Relaxed surfaces of Mn3P7O17H13 (P1)

Miller indices refer to the conventional cell with roughly a = 12.5 Å, b = 8.4 Å, c = 11.8 Å, alpha = 105.1°, beta = 123.2°, gamma = 81.7°. A slab's termination, or an adsorbate's site, needn't be the most stable one. Unless it was free, the lattice is the bulk crystal's, which may come from another functional.

A (001) slab (52 H, 12 Mn, 68 O and 28 P atoms), relaxed in r2SCAN+rVV10+U with the first 86 atoms held:
160
Lattice="8.3834 0 0 1.8443 12.3504 0 0 0 33.1724" pbc="T T F"
O 8.138 3.127 11.637
O 3.179 7.223 11.586
O 2.784 1.794 11.706
O 6.243 5.941 11.655
O 6.537 11.365 11.714
O 9.767 9.891 11.777
O 0.735 0.386 12.271
O 5.776 1.282 12.261
O 4.25 4.483 12.294
O 0.806 5.335 12.336
O 7.612 8.623 12.27
O 4.229 9.416 12.36
Mn 4.123 2.488 13.216
Mn 2.736 5.859 13.228
Mn 7.58 6.662 13.201
Mn 7.7 1.737 13.268
Mn 6.14 9.934 13.288
Mn 2.573 10.722 13.268
O 6.067 2.952 14.168
O 1.107 7.157 14.154
O 6.128 7.981 14.25
O 4.511 11.25 14.156
O 9.426 12.098 14.213
O 2.676 3.855 14.252
O 3.982 6.679 14.685
O 0.616 2.446 14.827
O 7.148 5.224 14.758
O 3.709 1.115 14.851
O 2.158 9.358 14.911
O 7.429 10.665 14.875
P 6.24 4.078 15.176
P 5.066 7.553 15.249
P 1.656 3.452 15.303
P 1.362 8.121 15.302
P 8.48 11.67 15.325
P 4.754 12.241 15.283
H 1.067 1.019 15.545
H 4.964 4.572 15.471
H 8.543 5.026 15.473
H 5.179 0.916 15.568
H 3.631 9.146 15.595
H 7.891 9.215 15.598
O 0.993 4.717 15.942
O 1.562 0.275 15.985
O 6.003 0.579 16.014
O 8.406 8.487 16.035
O 4.492 8.82 15.984
H 5.713 6.897 16.303
H 2.033 7.455 16.326
H 5.425 11.603 16.324
H 2.33 2.904 16.398
H 6.739 3.553 16.382
H 9.216 11.126 16.375
H 3.252 5.693 16.774
P 3.865 5.278 17.983
H 2.653 4.766 18.513
H 4.926 7.718 18.684
P 3.602 7.273 18.955
H 8.125 7.679 19.744
H 8.466 3.169 19.825
H 4.819 3.67 19.818
H 6.908 11.368 19.807
H 3.112 11.841 19.775
O 2.099 2.136 20.088
O 4.5 10.055 20.14
O 8.925 10.333 20.131
O 6.012 1.74 20.176
O 1.063 5.866 20.259
H 2.615 1.41 20.526
H 6.886 1.431 20.546
H 9.408 9.58 20.567
H 5.325 9.72 20.594
H 1.911 5.584 20.723
H 5.557 5.955 20.717
P 0.761 2.491 20.835
P 7.583 10.721 20.84
P 3.845 11.302 20.829
P 5.465 3.036 20.877
P 4.275 6.504 20.902
P 8.785 7.151 20.855
O 8.361 1.244 21.22
O 3.335 5.385 21.349
O 1.426 8.165 21.341
O 6.781 9.498 21.272
O 4.886 12.312 21.289
O 6.565 3.911 21.412
H 6.767 11.95 6.971
P 7.135 11.356 8.209
H 5.815 10.896 8.46
H 6.281 1.399 9.073
P 4.963 0.922 9.318
H 1.098 1.309 10.115
H 4.47 5.469 10.143
H 8.267 4.995 10.174
H 3.285 9.147 10.192
H 8.016 9.654 10.184
O 5.861 3.685 10.51
O 1.901 3.958 10.5
O 9.213 7.722 10.541
O 5.302 8.114 10.457
O 4.268 11.848 10.617
H 2.382 3.207 10.94
H 1.703 7.416 10.915
H 5.818 7.389 10.897
H 6.686 3.352 10.967
H 5.114 11.561 11.08
H 8.759 11.935 11.079
P 1.761 0.779 11.223
P 8.941 4.35 11.208
P 5.204 4.932 11.197
P 3.964 8.47 11.202
P 8.665 9.019 11.242
P 5.633 0.133 11.266
O 4.411 2.641 21.905
O 7.76 6.759 21.904
O 4.419 7.656 21.893
O 2.891 10.855 21.926
O 1.027 3.437 21.993
O 7.832 11.705 21.971
Mn 4.374 0.676 22.844
Mn 2.766 8.866 22.847
Mn 2.933 3.936 22.924
Mn 7.754 4.745 22.897
Mn 6.34 8.116 22.902
Mn 9.773 12.235 22.879
O 6.297 1.173 23.781
O 1.309 5.274 23.773
O 6.217 6.123 23.834
O 4.695 9.338 23.819
O 2.91 1.974 23.881
O 9.701 10.22 23.867
O 0.785 0.656 24.377
O 5.79 11.597 24.419
O 7.341 3.378 24.53
O 4.225 4.681 24.495
O 2.354 7.486 24.475
O 7.634 8.837 24.464
P 4.911 10.435 24.849
P 1.864 1.558 24.908
P 6.552 2.138 24.928
P 5.272 5.689 24.944
P 1.549 6.263 24.9
P 8.691 9.83 24.931
H 7.218 11.416 25.127
H 4.693 3.226 25.219
H 8.819 3.165 25.208
H 3.812 7.281 25.185
H 8.094 7.402 25.158
H 3.65 10.912 25.24
O 1.293 2.846 25.605
O 8.582 6.653 25.594
O 4.637 6.946 25.635
O 8.053 11.102 25.581
O 5.211 2.502 25.657
H 7.23 1.473 25.946
H 2.212 5.622 25.943
H 2.526 0.942 25.972
H 6.012 5.146 25.991
H 9.37 9.273 26.015
H 5.478 9.874 26.007

A (10-2) slab (52 H, 12 Mn, 68 O and 28 P atoms), relaxed in r2SCAN+rVV10+U with the first 72 atoms held:
160
Lattice="8.3834 0 0 0.4867 21.0549 0 0 0 28.5434" pbc="T T F"
O 8.133 16.841 11.811
P 0.402 9.828 12.121
O 1.426 10.952 12.088
O 1.063 8.412 12.179
H 2.274 19.269 12.182
H 6.533 19.331 12.153
P 8.388 18.223 12.391
H 5.557 8.702 12.545
P 4.275 9.275 12.458
O 2.624 16.659 12.502
P 3.709 17.693 12.603
H 1.911 8.374 12.72
O 3.135 19.156 12.677
H 4.819 6.258 12.791
O 4.418 10.751 12.815
O 7.049 18.884 12.875
H 8.466 5.816 13.027
Mn 2.765 12.26 13.113
O 7.761 9.958 13.235
O 5.791 15.398 13.232
O 3.335 8.484 13.367
O 1.318 13.949 13.409
Mn 6.343 11.616 13.503
H 0.675 18.099 13.606
O 2.099 5.018 13.733
O 4.71 13.108 13.747
H 4.355 17.593 13.84
O 6.012 4.706 13.993
P 5.465 6.18 14.023
H 7.186 15.549 13.959
O 6.565 7.202 14.098
P 4.882 14.57 14.129
P 0.761 5.675 14.235
H 3.606 15.145 14.165
H 2.615 4.572 14.455
H 6.886 4.601 14.463
P 8.681 14.072 14.528
O 8.019 15.489 14.517
O 7.642 12.96 14.565
H 1.267 2.522 14.665
O 1.027 7.047 14.834
H 1.894 16.738 14.811
H 5.063 2.117 14.911
Mn 7.755 8.624 15.043
O 8.361 4.743 15.148
O 4.41 6.3 15.116
O 2.352 11.787 15.195
O 6.224 10.279 15.254
Mn 2.939 7.932 15.422
H 5.381 14.655 15.441
O 1.309 9.5 15.591
H 3.568 19.412 15.582
O 7.081 1.344 15.672
O 2.656 1.101 15.807
P 2.001 2.526 15.849
O 3.042 3.634 15.797
H 0.972 14.086 15.752
H 3.821 11.938 15.924
H 8.093 12.019 15.857
P 2.244 19.14 16.026
P 5.738 2.014 16.125
P 1.552 10.896 16.139
P 2.507 16.921 16.075
H 7.564 0.874 16.404
H 3.481 1.011 16.364
P 5.278 10.407 16.438
O 4.227 9.308 16.498
O 4.646 11.843 16.474
H 6.768 19.863 16.543
O 8.588 11.559 16.588
O 5.988 3.407 16.679
H 1.295 16.709 16.78
H 6.646 17.322 7.016
H 1.919 16.689 7.282
O 3.915 15.865 8.018
O 7.759 15.717 8.282
P 7.251 17.209 8.27
O 8.394 18.176 8.373
O 5.693 0.662 8.515
P 2.605 16.579 8.489
H 8.631 15.615 8.748
H 4.796 1.11 8.787
H 4.455 15.487 8.762
H 3.666 6.829 8.872
H 3.119 13.509 9.032
O 2.923 17.985 8.999
H 6.922 13.085 9.253
O 6.157 17.343 9.325
O 7.914 -0.002 9.447
O 3.623 1.683 9.451
O 1.785 15.75 9.461
Mn 1.264 19.388 9.471
P 6.457 0.238 9.798
Mn 4.691 18.899 9.824
H 4.925 9.402 9.935
O 3.116 20.425 9.893
O 0.562 12.346 10.046
O 4.888 14.642 10.143
H 0.629 1.006 10.162
O 4.514 12.107 10.184
P 3.855 13.526 10.213
P 3.968 6.863 10.26
P 2.795 0.841 10.36
P 3.61 9.07 10.366
P 7.593 13.008 10.472
O 6.227 20.128 10.486
O 1.378 1.446 10.644
H 2.635 6.549 10.633
H 6.414 1.321 10.687
H 5.341 12.019 10.74
H 1.024 11.854 10.781
H 8.124 9.794 10.892
O 7.828 14.417 10.994
Mn 6.228 15.985 11.168
O 6.792 12.13 11.425
O 2.902 13.642 11.393
O 4.766 17.613 11.507
O 0.834 19.12 11.494
H 3.358 0.798 11.642
Mn 1.378 15.26 11.582
Mn 4.379 4.985 16.85
O 4.907 1.134 17.039
O 1.037 2.634 17.043
O 7.366 8.191 17.138
Mn 7.903 4.347 17.207
O 2.919 6.592 17.185
O 6.3 5.897 17.397
H 2.224 10.804 17.356
H 6.015 10.404 17.619
H 0.459 8.266 17.846
H 4.693 8.357 17.798
P 7.373 19.895 17.814
O 8.418 21.025 17.752
O 8.038 18.499 17.938
P 6.554 7.258 18.024
P 2.906 19.215 18.138
O 0.797 5.632 18.217
H 4.171 18.597 18.199
P 1.877 6.677 18.292
O 1.31 8.14 18.352
O 5.217 7.91 18.515
H 0.549 18.463 18.451
O 3.157 20.693 18.526
Mn 1.116 1.1 18.59
O 4.199 4.316 18.904
O 6.304 20.083 18.862
O 1.917 18.483 18.993
Mn 4.564 0.61 19.051
H 5.923 4.103 19.156
H 7.219 7.088 19.237
O 6.881 3.893 19.32
O 2.98 2.076 19.359
H 2.543 6.584 19.516
P 3.25 3.515 19.777
H 2.009 4.166 19.857
O 8.375 2.029 20.017
O 5.785 1.811 20.232
P 7.036 2.634 20.309
H 3.753 3.52 21.09
H 7.099 3.209 21.583
